Relaxed structures from a DFT study of cyclo[CH2CH2CH2CHCH] adsorbed on Ru(0001)

They can include metastable forms and reference structures, such as a clean host or a free molecule. Learned potentials proposed many of the starting structures, and made any amorphous part.

A slab (C5H8Ru64), relaxed in rev-vdW-DF2 with the first 32 atoms held:
77
Lattice="10.8425 0 0 -5.4212 9.3898 0 0 0 25" pbc="T T F"
Ru 0 1.565 6
Ru 2.711 1.565 6
Ru 5.421 1.565 6
Ru 8.132 1.565 6
Ru -1.355 3.912 6
Ru 1.355 3.912 6
Ru 4.066 3.912 6
Ru 6.777 3.912 6
Ru -2.711 6.26 6
Ru 0 6.26 6
Ru 2.711 6.26 6
Ru 5.421 6.26 6
Ru -4.066 8.607 6
Ru -1.355 8.607 6
Ru 1.355 8.607 6
Ru 4.066 8.607 6
Ru 1.355 0.783 8.138
Ru 4.066 0.783 8.138
Ru 6.777 0.783 8.138
Ru 9.487 0.783 8.138
Ru 0 3.13 8.138
Ru 2.711 3.13 8.138
Ru 5.421 3.13 8.138
Ru 8.132 3.13 8.138
Ru -1.355 5.477 8.138
Ru 1.355 5.477 8.138
Ru 4.066 5.477 8.138
Ru 6.777 5.477 8.138
Ru -2.711 7.825 8.138
Ru 0 7.825 8.138
Ru 2.711 7.825 8.138
Ru 5.421 7.825 8.138
Ru 4.071 8.6 10.242
Ru -0.001 1.565 10.271
Ru 2.718 1.562 10.273
Ru 5.423 1.561 10.269
Ru 8.154 1.557 10.271
Ru -1.347 3.909 10.262
Ru 1.359 3.912 10.279
Ru 4.072 3.913 10.272
Ru 6.785 3.913 10.273
Ru -2.703 6.258 10.265
Ru 0.007 6.258 10.265
Ru 2.713 6.255 10.276
Ru 5.428 6.252 10.271
Ru -4.059 8.604 10.269
Ru -1.35 8.602 10.27
Ru 1.368 8.601 10.272
Ru 1.383 0.798 12.326
Ru 4.064 0.775 12.331
Ru 6.733 0.81 12.312
Ru 0.014 3.149 12.33
Ru 2.712 3.135 12.332
Ru 5.427 3.132 12.328
Ru 8.123 3.145 12.324
Ru 4.065 5.447 12.328
Ru -1.356 5.481 12.333
Ru 1.357 5.478 12.334
Ru 6.787 5.471 12.325
Ru -2.685 7.82 12.323
Ru -0.008 7.827 12.329
Ru 5.442 7.801 12.34
Ru 9.474 0.808 12.44
Ru 2.709 7.816 12.368
C 3.788 8.922 14.22
H 5.73 7.698 14.344
H 2.857 8.266 14.317
H 1.107 0.559 14.601
C 9.035 0.926 14.578
H 8.029 1.321 14.761
C 5.037 8.39 14.922
H -0.31 2.357 15.343
C 0.37 0.255 15.384
C -0.703 1.345 15.533
H 4.724 7.744 15.763
H 0.959 0.086 16.297
H 9.729 1.343 16.561

A slab (C5H8Ru64), relaxed in rev-vdW-DF2 with the first 32 atoms held:
77
Lattice="10.8425 0 0 -5.4212 9.3898 0 0 0 25" pbc="T T F"
Ru 0 1.565 6
Ru 2.711 1.565 6
Ru 5.421 1.565 6
Ru 8.132 1.565 6
Ru -1.355 3.912 6
Ru 1.355 3.912 6
Ru 4.066 3.912 6
Ru 6.777 3.912 6
Ru -2.711 6.26 6
Ru 0 6.26 6
Ru 2.711 6.26 6
Ru 5.421 6.26 6
Ru -4.066 8.607 6
Ru -1.355 8.607 6
Ru 1.355 8.607 6
Ru 4.066 8.607 6
Ru 1.355 0.783 8.138
Ru 4.066 0.783 8.138
Ru 6.777 0.783 8.138
Ru 9.487 0.783 8.138
Ru 0 3.13 8.138
Ru 2.711 3.13 8.138
Ru 5.421 3.13 8.138
Ru 8.132 3.13 8.138
Ru -1.355 5.477 8.138
Ru 1.355 5.477 8.138
Ru 4.066 5.477 8.138
Ru 6.777 5.477 8.138
Ru -2.711 7.825 8.138
Ru 0 7.825 8.138
Ru 2.711 7.825 8.138
Ru 5.421 7.825 8.138
Ru -1.347 3.905 10.241
Ru 0.011 1.56 10.277
Ru 2.718 1.563 10.266
Ru 5.428 1.563 10.264
Ru 8.14 1.557 10.269
Ru 1.356 3.906 10.272
Ru 4.074 3.908 10.27
Ru 6.782 3.91 10.269
Ru -2.695 6.258 10.27
Ru -0.008 6.253 10.272
Ru 2.723 6.257 10.268
Ru 5.429 6.256 10.274
Ru -4.056 8.607 10.279
Ru -1.35 8.604 10.262
Ru 1.361 8.606 10.275
Ru 4.073 8.608 10.27
Ru 1.363 0.782 12.334
Ru 4.069 0.787 12.334
Ru 6.774 0.775 12.324
Ru 9.494 0.751 12.328
Ru 2.726 3.131 12.328
Ru 5.402 3.124 12.323
Ru 8.115 3.104 12.341
Ru 1.409 5.508 12.312
Ru 4.074 5.471 12.332
Ru 6.759 5.494 12.326
Ru -2.716 7.843 12.329
Ru 0.017 7.84 12.325
Ru 2.714 7.827 12.328
Ru 5.427 7.829 12.331
Ru 0.007 3.124 12.367
Ru -1.334 5.503 12.441
C -1.073 4.217 14.21
H 7.82 3.002 14.34
H -0.142 3.557 14.306
H 7.038 5.256 14.611
C -0.89 5.607 14.578
H 0.12 5.995 14.76
C 8.521 3.687 14.917
C 7.776 4.944 15.389
H -2.374 7.041 15.36
C -1.987 6.026 15.541
H 8.836 3.035 15.753
H 7.189 4.773 16.303
H -1.572 6.015 16.567

A slab (C5H8Ru64), relaxed in rev-vdW-DF2 with the first 32 atoms held:
77
Lattice="10.8425 0 0 -5.4212 9.3898 0 0 0 25" pbc="T T F"
Ru 0 1.565 6
Ru 2.711 1.565 6
Ru 5.421 1.565 6
Ru 8.132 1.565 6
Ru -1.355 3.912 6
Ru 1.355 3.912 6
Ru 4.066 3.912 6
Ru 6.777 3.912 6
Ru -2.711 6.26 6
Ru 0 6.26 6
Ru 2.711 6.26 6
Ru 5.421 6.26 6
Ru -4.066 8.607 6
Ru -1.355 8.607 6
Ru 1.355 8.607 6
Ru 4.066 8.607 6
Ru 1.355 0.783 8.138
Ru 4.066 0.783 8.138
Ru 6.777 0.783 8.138
Ru 9.487 0.783 8.138
Ru 0 3.13 8.138
Ru 2.711 3.13 8.138
Ru 5.421 3.13 8.138
Ru 8.132 3.13 8.138
Ru -1.355 5.477 8.138
Ru 1.355 5.477 8.138
Ru 4.066 5.477 8.138
Ru 6.777 5.477 8.138
Ru -2.711 7.825 8.138
Ru 0 7.825 8.138
Ru 2.711 7.825 8.138
Ru 5.421 7.825 8.138
Ru 0.01 1.561 10.274
Ru 2.717 1.561 10.263
Ru 5.426 1.562 10.27
Ru 8.138 1.56 10.277
Ru -1.348 3.912 10.253
Ru 1.357 3.912 10.264
Ru 4.072 3.909 10.263
Ru 6.782 3.903 10.265
Ru -2.693 6.25 10.272
Ru 0.004 6.253 10.254
Ru 2.719 6.253 10.274
Ru 5.421 6.256 10.27
Ru -4.062 8.609 10.272
Ru -1.344 8.607 10.265
Ru 1.363 8.604 10.277
Ru 4.078 8.6 10.274
Ru 1.349 0.802 12.331
Ru 4.073 0.803 12.325
Ru 6.778 0.781 12.33
Ru 9.496 0.773 12.332
Ru 0.011 3.126 12.324
Ru 2.71 3.13 12.332
Ru 5.406 3.112 12.325
Ru 8.14 3.098 12.319
Ru 1.364 5.47 12.323
Ru 4.046 5.474 12.33
Ru 0.033 7.833 12.319
Ru 2.723 7.822 12.333
Ru 5.403 7.836 12.329
Ru 6.757 5.443 12.358
Ru -1.414 5.512 12.446
Ru -2.691 7.858 12.357
C -2.677 5.39 14.24
C -1.937 6.644 14.25
H 7.011 5.501 14.252
H -2.586 7.602 14.261
H -0.045 4.674 15.056
H 8.708 3.437 15.155
H 0.027 7.101 15.186
C -2.184 4.511 15.391
C -0.939 6.622 15.41
C -0.806 5.118 15.723
H 7.964 4.631 16.244
H -1.386 7.16 16.266
H -0.499 4.929 16.761

A slab (C5H8Ru64), relaxed in rev-vdW-DF2 with the first 32 atoms held:
77
Lattice="10.8425 0 0 -5.4212 9.3898 0 0 0 25" pbc="T T F"
Ru 0 1.565 6
Ru 2.711 1.565 6
Ru 5.421 1.565 6
Ru 8.132 1.565 6
Ru -1.355 3.912 6
Ru 1.355 3.912 6
Ru 4.066 3.912 6
Ru 6.777 3.912 6
Ru -2.711 6.26 6
Ru 0 6.26 6
Ru 2.711 6.26 6
Ru 5.421 6.26 6
Ru -4.066 8.607 6
Ru -1.355 8.607 6
Ru 1.355 8.607 6
Ru 4.066 8.607 6
Ru 1.355 0.783 8.138
Ru 4.066 0.783 8.138
Ru 6.777 0.783 8.138
Ru 9.487 0.783 8.138
Ru 0 3.13 8.138
Ru 2.711 3.13 8.138
Ru 5.421 3.13 8.138
Ru 8.132 3.13 8.138
Ru -1.355 5.477 8.138
Ru 1.355 5.477 8.138
Ru 4.066 5.477 8.138
Ru 6.777 5.477 8.138
Ru -2.711 7.825 8.138
Ru 0 7.825 8.138
Ru 2.711 7.825 8.138
Ru 5.421 7.825 8.138
Ru 5.425 6.256 10.24
Ru 0.009 1.56 10.264
Ru 2.717 1.561 10.271
Ru 5.427 1.556 10.268
Ru 8.143 1.559 10.273
Ru -1.347 3.909 10.263
Ru 1.365 3.907 10.265
Ru 4.073 3.914 10.271
Ru 6.785 3.923 10.272
Ru -2.706 6.25 10.273
Ru 0.01 6.251 10.279
Ru 2.714 6.252 10.277
Ru -4.056 8.603 10.268
Ru -1.349 8.601 10.273
Ru 1.366 8.601 10.272
Ru 4.068 8.606 10.271
Ru 1.366 0.802 12.324
Ru 4.066 0.776 12.33
Ru 6.785 0.779 12.328
Ru 9.491 0.788 12.325
Ru 0.004 3.124 12.333
Ru 2.709 3.116 12.33
Ru 5.424 3.067 12.312
Ru 8.143 3.109 12.323
Ru -1.329 5.473 12.328
Ru 1.359 5.471 12.334
Ru -2.679 7.836 12.329
Ru 0.007 7.817 12.332
Ru 2.689 7.831 12.327
Ru 5.415 7.851 12.34
Ru 6.792 5.444 12.438
Ru 4.062 5.475 12.369
C 5.552 5.848 14.213
H 4.516 5.374 14.309
H 5.474 8.141 14.349
C 6.666 4.993 14.575
H -3.024 7.692 14.613
H 6.497 3.925 14.754
C 5.719 7.192 14.924
H -2.191 5.559 15.355
C -3.661 7.208 15.392
C -3.263 5.731 15.538
H 5.001 7.242 15.762
H -3.513 7.798 16.307
H 7.364 5.374 16.563

A slab (C5H8Ru64), relaxed in rev-vdW-DF2 with the first 32 atoms held:
77
Lattice="10.8425 0 0 -5.4212 9.3898 0 0 0 25" pbc="T T F"
Ru 0 1.565 6
Ru 2.711 1.565 6
Ru 5.421 1.565 6
Ru 8.132 1.565 6
Ru -1.355 3.912 6
Ru 1.355 3.912 6
Ru 4.066 3.912 6
Ru 6.777 3.912 6
Ru -2.711 6.26 6
Ru 0 6.26 6
Ru 2.711 6.26 6
Ru 5.421 6.26 6
Ru -4.066 8.607 6
Ru -1.355 8.607 6
Ru 1.355 8.607 6
Ru 4.066 8.607 6
Ru 1.355 0.783 8.138
Ru 4.066 0.783 8.138
Ru 6.777 0.783 8.138
Ru 9.487 0.783 8.138
Ru 0 3.13 8.138
Ru 2.711 3.13 8.138
Ru 5.421 3.13 8.138
Ru 8.132 3.13 8.138
Ru -1.355 5.477 8.138
Ru 1.355 5.477 8.138
Ru 4.066 5.477 8.138
Ru 6.777 5.477 8.138
Ru -2.711 7.825 8.138
Ru 0 7.825 8.138
Ru 2.711 7.825 8.138
Ru 5.421 7.825 8.138
Ru 0.013 1.563 10.26
Ru 2.719 1.558 10.271
Ru 5.43 1.568 10.277
Ru 8.14 1.561 10.266
Ru -1.345 3.907 10.273
Ru 1.36 3.916 10.271
Ru 4.068 3.908 10.267
Ru 6.783 3.909 10.267
Ru -2.697 6.252 10.277
Ru 0.001 6.258 10.273
Ru 2.713 6.257 10.254
Ru 5.427 6.253 10.266
Ru -4.061 8.606 10.276
Ru -1.342 8.61 10.275
Ru 1.368 8.603 10.27
Ru 4.073 8.599 10.26
Ru 1.343 0.753 12.327
Ru 4.083 0.753 12.327
Ru 6.786 0.772 12.333
Ru 9.493 0.781 12.329
Ru -0.038 3.11 12.322
Ru 5.463 3.113 12.339
Ru 8.143 3.122 12.328
Ru -1.346 5.467 12.334
Ru 6.805 5.49 12.32
Ru -2.705 7.825 12.331
Ru 0.006 7.828 12.327
Ru 5.433 7.835 12.324
Ru 2.717 7.864 12.321
Ru 2.694 3.099 12.401
Ru 1.343 5.488 12.364
Ru 4.103 5.477 12.375
H 2.696 2.4 14.131
C 2.696 4.741 14.186
H 1.807 5.411 14.385
H 5.462 3.626 14.477
C 4.015 5.306 14.502
C 2.583 3.359 14.813
H 4.053 6.311 14.935
C 4.823 4.214 15.197
H 1.589 3.191 15.251
C 3.765 3.278 15.798
H 5.54 4.611 15.931
H 4.128 2.251 15.954
H 3.424 3.674 16.77
